Relaxed structures from a DFT study of Al(N(CH3)2)Br2 adsorbed on Al-terminated Al3Ta(110)

They can include metastable forms and reference structures, such as a clean host or a free molecule. Learned potentials proposed many of the starting structures, and made any amorphous part.

A slab (Al67Br2C2H6NTa18), relaxed in rev-vdW-DF2 with the first 48 atoms held:
96
Lattice="10.8783 0 0 -2.7196 12.8247 0 0 0 25" pbc="T T F"
Al 1.36 2.138 6
Al 4.079 2.138 6
Al 6.799 2.138 6
Al 9.518 2.138 6
Al -1.36 6.412 6
Al 1.36 6.412 6
Al 4.079 6.412 6
Al 6.799 6.412 6
Al -1.36 10.687 6
Al 1.36 10.687 6
Al 4.079 10.687 6
Al 6.799 10.687 6
Al 0 0 7.36
Ta 2.72 0 7.36
Al 5.439 0 7.36
Ta 8.159 0 7.36
Ta 0 4.275 7.36
Al 2.72 4.275 7.36
Ta 5.439 4.275 7.36
Al 8.159 4.275 7.36
Al 0 8.55 7.36
Ta 2.72 8.55 7.36
Al 5.439 8.55 7.36
Ta 8.159 8.55 7.36
Al 1.36 2.138 8.72
Al 4.079 2.138 8.72
Al 6.799 2.138 8.72
Al 9.518 2.138 8.72
Al -1.36 6.412 8.72
Al 1.36 6.412 8.72
Al 4.079 6.412 8.72
Al 6.799 6.412 8.72
Al -1.36 10.687 8.72
Al 1.36 10.687 8.72
Al 4.079 10.687 8.72
Al 6.799 10.687 8.72
Ta 0 0 10.079
Al 2.72 0 10.079
Ta 5.439 0 10.079
Al 8.159 0 10.079
Al 0 4.275 10.079
Ta 2.72 4.275 10.079
Al 5.439 4.275 10.079
Ta 8.159 4.275 10.079
Ta 0 8.55 10.079
Al 2.72 8.55 10.079
Ta 5.439 8.55 10.079
Al 8.159 8.55 10.079
Al 1.362 2.139 11.413
Al 4.08 2.143 11.421
Al 6.801 2.135 11.417
Al 9.521 2.134 11.412
Al 1.362 6.416 11.379
Al 6.794 6.407 11.393
Al 9.515 6.408 11.406
Al -1.361 10.691 11.413
Al 1.36 10.686 11.388
Al 4.08 10.687 11.429
Al 6.795 10.691 11.405
Al 4.079 6.415 11.451
Ta 2.722 0.001 12.792
Ta 0.005 4.277 12.787
Ta 5.45 4.284 12.794
Ta 8.15 8.549 12.773
Ta 2.701 8.556 12.833
Ta 5.448 12.817 12.783
Al 0.007 0.006 13.001
Al 2.733 4.297 13.034
Al 8.17 4.256 12.996
Al 5.432 8.543 13.005
Al -0.031 8.553 12.956
Al 2.726 12.816 13.024
Al 1.305 6.411 13.974
Al 6.842 6.392 13.997
Al 9.509 6.417 14.045
Al 1.315 10.688 13.998
Al 6.817 10.699 14.028
Al 1.365 2.143 14.052
Al 4.087 2.144 14.062
Al 6.801 2.136 14.058
Al 9.517 2.128 14.051
Al -1.374 10.684 14.056
Al 4.11 10.722 14.144
Al 4.137 6.387 14.203
Al 2.761 8.408 15.584
N 3.952 6.917 16.14
H 5.722 8.105 16.234
H 2.384 5.505 16.486
Br 3.812 10.437 16.69
C 5.221 7.304 16.796
C 3.333 5.831 16.939
H 5.902 6.434 16.855
Br 0.829 8.197 16.939
H 4.013 4.961 16.977
H 5.034 7.666 17.821
H 3.122 6.17 17.966

A slab (Al67Br2C2H6NTa18), relaxed in rev-vdW-DF2 with the first 48 atoms held:
96
Lattice="10.8783 0 0 -2.7196 12.8247 0 0 0 25" pbc="T T F"
Al 1.36 2.138 6
Al 4.079 2.138 6
Al 6.799 2.138 6
Al 9.518 2.138 6
Al -1.36 6.412 6
Al 1.36 6.412 6
Al 4.079 6.412 6
Al 6.799 6.412 6
Al -1.36 10.687 6
Al 1.36 10.687 6
Al 4.079 10.687 6
Al 6.799 10.687 6
Al 0 0 7.36
Ta 2.72 0 7.36
Al 5.439 0 7.36
Ta 8.159 0 7.36
Ta 0 4.275 7.36
Al 2.72 4.275 7.36
Ta 5.439 4.275 7.36
Al 8.159 4.275 7.36
Al 0 8.55 7.36
Ta 2.72 8.55 7.36
Al 5.439 8.55 7.36
Ta 8.159 8.55 7.36
Al 1.36 2.138 8.72
Al 4.079 2.138 8.72
Al 6.799 2.138 8.72
Al 9.518 2.138 8.72
Al -1.36 6.412 8.72
Al 1.36 6.412 8.72
Al 4.079 6.412 8.72
Al 6.799 6.412 8.72
Al -1.36 10.687 8.72
Al 1.36 10.687 8.72
Al 4.079 10.687 8.72
Al 6.799 10.687 8.72
Ta 0 0 10.079
Al 2.72 0 10.079
Ta 5.439 0 10.079
Al 8.159 0 10.079
Al 0 4.275 10.079
Ta 2.72 4.275 10.079
Al 5.439 4.275 10.079
Ta 8.159 4.275 10.079
Ta 0 8.55 10.079
Al 2.72 8.55 10.079
Ta 5.439 8.55 10.079
Al 8.159 8.55 10.079
Al 1.362 2.139 11.413
Al 4.08 2.143 11.421
Al 6.801 2.135 11.417
Al 9.521 2.134 11.412
Al 1.362 6.416 11.378
Al 6.794 6.407 11.393
Al 9.515 6.408 11.407
Al -1.361 10.691 11.413
Al 1.36 10.686 11.388
Al 4.08 10.687 11.429
Al 6.795 10.691 11.405
Al 4.079 6.416 11.451
Ta 2.721 0.001 12.792
Ta 0.004 4.277 12.787
Ta 5.45 4.284 12.794
Ta 8.149 8.55 12.773
Ta 2.701 8.556 12.832
Ta 5.447 12.817 12.784
Al 0.006 0.006 13.001
Al 2.733 4.297 13.033
Al 8.169 4.256 12.996
Al 5.432 8.543 13.005
Al -0.032 8.553 12.956
Al 2.726 12.816 13.024
Al 1.303 6.411 13.972
Al 6.841 6.392 13.998
Al 9.508 6.418 14.045
Al 1.315 10.688 13.998
Al 6.816 10.699 14.028
Al 1.364 2.143 14.052
Al 4.086 2.144 14.062
Al 6.801 2.136 14.058
Al 9.516 2.128 14.051
Al -1.374 10.684 14.056
Al 4.109 10.722 14.143
Al 4.136 6.386 14.203
Al 2.759 8.407 15.584
N 3.945 6.912 16.141
H 5.719 8.092 16.245
H 2.369 5.505 16.476
Br 3.816 10.432 16.689
C 5.211 7.293 16.803
C 3.318 5.825 16.933
H 5.888 6.421 16.866
Br 0.826 8.202 16.938
H 3.994 4.952 16.969
H 5.02 7.656 17.828
H 3.106 6.161 17.961

A slab (Al67Br2C2H6NTa18), relaxed in rev-vdW-DF2 with the first 48 atoms held:
96
Lattice="10.8783 0 0 -2.7196 12.8247 0 0 0 25" pbc="T T F"
Al 1.36 2.138 6
Al 4.079 2.138 6
Al 6.799 2.138 6
Al 9.518 2.138 6
Al -1.36 6.412 6
Al 1.36 6.412 6
Al 4.079 6.412 6
Al 6.799 6.412 6
Al -1.36 10.687 6
Al 1.36 10.687 6
Al 4.079 10.687 6
Al 6.799 10.687 6
Al 0 0 7.36
Ta 2.72 0 7.36
Al 5.439 0 7.36
Ta 8.159 0 7.36
Ta 0 4.275 7.36
Al 2.72 4.275 7.36
Ta 5.439 4.275 7.36
Al 8.159 4.275 7.36
Al 0 8.55 7.36
Ta 2.72 8.55 7.36
Al 5.439 8.55 7.36
Ta 8.159 8.55 7.36
Al 1.36 2.138 8.72
Al 4.079 2.138 8.72
Al 6.799 2.138 8.72
Al 9.518 2.138 8.72
Al -1.36 6.412 8.72
Al 1.36 6.412 8.72
Al 4.079 6.412 8.72
Al 6.799 6.412 8.72
Al -1.36 10.687 8.72
Al 1.36 10.687 8.72
Al 4.079 10.687 8.72
Al 6.799 10.687 8.72
Ta 0 0 10.079
Al 2.72 0 10.079
Ta 5.439 0 10.079
Al 8.159 0 10.079
Al 0 4.275 10.079
Ta 2.72 4.275 10.079
Al 5.439 4.275 10.079
Ta 8.159 4.275 10.079
Ta 0 8.55 10.079
Al 2.72 8.55 10.079
Ta 5.439 8.55 10.079
Al 8.159 8.55 10.079
Al 1.362 2.142 11.411
Al 4.084 2.142 11.406
Al 6.798 2.136 11.428
Al 9.517 2.136 11.389
Al 1.358 6.414 11.413
Al 4.078 6.417 11.416
Al 6.797 6.41 11.419
Al 9.517 6.41 11.414
Al -1.357 10.684 11.409
Al 1.364 10.682 11.392
Al 6.797 10.691 11.379
Al 4.08 10.69 11.452
Ta 2.728 0.001 12.773
Ta 8.177 0.006 12.833
Ta -0.002 4.275 12.79
Ta 5.432 4.268 12.785
Ta 2.707 8.558 12.792
Ta 8.155 8.552 12.789
Al 0.031 0.003 12.956
Al 2.715 4.283 13.001
Al 8.151 4.264 13.023
Al -0.012 8.533 12.993
Al 5.427 8.568 13.038
Al 2.727 12.817 13.005
Al 4.061 2.147 14.028
Al 9.564 2.139 13.998
Al -1.349 10.693 14.047
Al 1.319 10.665 13.997
Al 6.852 10.687 13.973
Al 1.374 2.134 14.054
Al 6.77 2.171 14.143
Al 1.362 6.421 14.052
Al 4.08 6.412 14.056
Al 6.791 6.408 14.059
Al 9.512 6.409 14.056
Al 4.02 10.659 14.204
Al 5.397 12.681 15.584
N 4.206 11.19 16.141
H 2.437 12.378 16.236
H 5.774 9.778 16.486
Br 7.066 1.886 16.689
C 2.938 11.577 16.797
C 4.825 10.104 16.939
H 2.256 10.708 16.855
Br 7.328 12.472 16.94
H 4.145 9.234 16.976
H 3.125 11.938 17.823
H 5.036 10.442 17.967

A slab (Al67Br2C2H6NTa18), relaxed in rev-vdW-DF2 with the first 48 atoms held:
96
Lattice="10.8783 0 0 -2.7196 12.8247 0 0 0 25" pbc="T T F"
Al 1.36 2.138 6
Al 4.079 2.138 6
Al 6.799 2.138 6
Al 9.518 2.138 6
Al -1.36 6.412 6
Al 1.36 6.412 6
Al 4.079 6.412 6
Al 6.799 6.412 6
Al -1.36 10.687 6
Al 1.36 10.687 6
Al 4.079 10.687 6
Al 6.799 10.687 6
Al 0 0 7.36
Ta 2.72 0 7.36
Al 5.439 0 7.36
Ta 8.159 0 7.36
Ta 0 4.275 7.36
Al 2.72 4.275 7.36
Ta 5.439 4.275 7.36
Al 8.159 4.275 7.36
Al 0 8.55 7.36
Ta 2.72 8.55 7.36
Al 5.439 8.55 7.36
Ta 8.159 8.55 7.36
Al 1.36 2.138 8.72
Al 4.079 2.138 8.72
Al 6.799 2.138 8.72
Al 9.518 2.138 8.72
Al -1.36 6.412 8.72
Al 1.36 6.412 8.72
Al 4.079 6.412 8.72
Al 6.799 6.412 8.72
Al -1.36 10.687 8.72
Al 1.36 10.687 8.72
Al 4.079 10.687 8.72
Al 6.799 10.687 8.72
Ta 0 0 10.079
Al 2.72 0 10.079
Ta 5.439 0 10.079
Al 8.159 0 10.079
Al 0 4.275 10.079
Ta 2.72 4.275 10.079
Al 5.439 4.275 10.079
Ta 8.159 4.275 10.079
Ta 0 8.55 10.079
Al 2.72 8.55 10.079
Ta 5.439 8.55 10.079
Al 8.159 8.55 10.079
Al 1.354 2.131 11.445
Al 4.083 2.136 11.402
Al 6.803 2.138 11.393
Al -1.359 6.412 11.418
Al 1.357 6.409 11.417
Al 4.079 6.415 11.409
Al 6.8 6.417 11.415
Al -1.356 10.688 11.41
Al 1.361 10.683 11.412
Al 4.081 10.688 11.415
Al 6.803 10.698 11.403
Al 9.519 2.139 11.457
Ta 0.019 12.81 12.746
Ta 8.153 0.013 12.775
Ta -0.007 4.28 12.773
Ta 5.44 4.287 12.781
Ta 2.72 8.545 12.793
Ta 8.156 8.588 12.803
Al 0.005 0.036 12.959
Al 2.714 4.262 13.007
Al 8.167 4.261 13.028
Al 0 8.567 13.011
Al 5.436 8.558 13.002
Al 2.718 12.817 12.992
Al 4.087 2.127 14.037
Al 6.763 2.121 14.003
Al 4.079 6.414 14.047
Al 1.388 2.14 14.131
Al -1.363 6.422 14.053
Al 1.343 6.407 14.053
Al 6.807 6.427 14.053
Al -1.349 10.74 14.083
Al 1.367 10.703 14.052
Al 4.076 10.705 14.054
Al 6.786 10.714 14.058
Al 9.491 2.136 14.275
N 9.51 2.049 16.314
Al 0.426 1.294 16.388
H 8.362 0.266 16.488
H -0.557 4.018 16.45
H 8.542 3.928 16.602
Br 8.353 11.717 16.673
H 7.447 1.77 16.779
C 8.421 1.267 16.935
C 9.491 3.428 16.869
H 8.583 1.173 18.023
H 9.592 3.408 17.965
Br 1.582 2.035 18.25
